Relaxed structures from a DFT study of these cases:
- P in place of one Ti atom 1.3 Å below the Al-terminated γ-TiAl(110) surface; indices of the four-atom cell
- P in place of one Ti atom 4.2 Å below the Al-terminated γ-TiAl(110) surface; indices of the four-atom cell

They can include metastable forms, forms that only their symmetry keeps from distorting, and reference structures, such as a clean host or a free molecule. Many lattices were held, and may come from another functional. Learned potentials proposed many of the starting structures, and made any amorphous part.

A slab (30 Al, 1 P and 23 Ti atoms), relaxed in rev-vdW-DF2 with the first 18 atoms held:
54
Lattice="8.5959 0 0 -2.7507 7.9604 0 0 0 24.7" pbc="T T F"
Al 4.298 0 5.5
Al -0.459 1.327 5.5
Al 3.381 2.654 5.5
Al -1.375 3.98 5.5
Al 2.464 5.307 5.5
Al -2.292 6.634 5.5
Ti 1.92 0.663 6.904
Ti 5.759 1.99 6.904
Ti 1.003 3.317 6.904
Ti 4.842 4.644 6.904
Ti 0.086 5.97 6.904
Ti 3.925 7.297 6.904
Al 4.298 0 8.307
Al -0.459 1.327 8.307
Al 3.381 2.654 8.307
Al -1.375 3.98 8.307
Al 2.464 5.307 8.307
Al -2.292 6.634 8.307
Ti 1.918 0.662 9.712
Ti 5.774 1.992 9.733
Ti 4.827 4.642 9.733
Ti 0.088 5.971 9.712
Ti 3.925 7.297 9.715
Ti 1.003 3.317 9.772
Al 4.289 0.004 11.109
Al -0.449 1.34 11.12
Al 3.372 2.655 11.126
Al -1.366 3.978 11.126
Al 2.455 5.293 11.12
Al -2.283 6.63 11.109
Ti 1.896 0.68 12.479
Ti 5.794 1.993 12.503
Ti 4.808 4.641 12.503
Ti 0.11 5.954 12.479
Ti 3.926 7.297 12.457
Ti 1.003 3.317 12.738
Al 8.075 1.296 13.905
Al 3.439 2.681 13.888
Al 7.163 3.953 13.887
Al 2.527 5.338 13.904
Al -2.244 6.656 13.888
Al 1.499 7.939 13.888
Ti 1.856 0.908 15.266
Ti 5.624 1.938 15.336
Ti 4.978 4.696 15.336
Ti 0.15 5.726 15.265
Ti 3.926 7.297 15.289
P 1.003 3.317 15.533
Al -2.164 6.716 16.591
Al 1.419 7.878 16.591
Al 8.032 1.329 16.653
Al 3.436 2.777 16.661
Al 7.166 3.857 16.66
Al 2.569 5.304 16.653

A slab (30 Al, 1 P and 23 Ti atoms), relaxed in rev-vdW-DF2 with the first 18 atoms held:
54
Lattice="8.5959 0 0 -2.7507 7.9604 0 0 0 24.7" pbc="T T F"
Al 4.298 0 5.5
Al -0.459 1.327 5.5
Al 3.381 2.654 5.5
Al -1.375 3.98 5.5
Al 2.464 5.307 5.5
Al -2.292 6.634 5.5
Ti 1.92 0.663 6.904
Ti 5.759 1.99 6.904
Ti 1.003 3.317 6.904
Ti 4.842 4.644 6.904
Ti 0.086 5.97 6.904
Ti 3.925 7.297 6.904
Al 4.298 0 8.307
Al -0.459 1.327 8.307
Al 3.381 2.654 8.307
Al -1.375 3.98 8.307
Al 2.464 5.307 8.307
Al -2.292 6.634 8.307
Ti 1.952 0.665 9.72
Ti 0.97 3.315 9.72
Ti 4.856 4.645 9.693
Ti 0.086 5.97 9.697
Ti 3.911 7.295 9.693
Ti 5.759 1.99 9.964
Al -0.406 1.349 11.089
Al 3.328 2.632 11.09
Al -1.324 4.01 11.106
Al 2.493 5.326 11.107
Al 6.275 6.615 11.107
Al 1.496 7.93 11.106
Ti 1.824 0.628 12.484
P 5.758 1.99 12.457
Ti 1.098 3.352 12.484
Ti 4.889 4.427 12.482
Ti 0.086 5.97 12.49
Ti 3.879 7.513 12.482
Al -0.386 1.341 13.907
Al 3.307 2.64 13.907
Al -1.314 4.028 13.891
Al 2.48 5.321 13.897
Al 6.287 6.619 13.896
Al 1.485 7.913 13.89
Ti 5.759 1.99 14.967
Ti 4.854 4.659 15.3
Ti 3.913 7.281 15.3
Ti 1.969 0.671 15.357
Ti 0.954 3.308 15.357
Ti 0.085 5.97 15.391
Al 4.354 0.048 16.6
Al 8.072 1.316 16.59
Al 3.446 2.664 16.59
Al 7.162 3.933 16.601
Al 2.492 5.3 16.628
Al 6.275 6.64 16.627
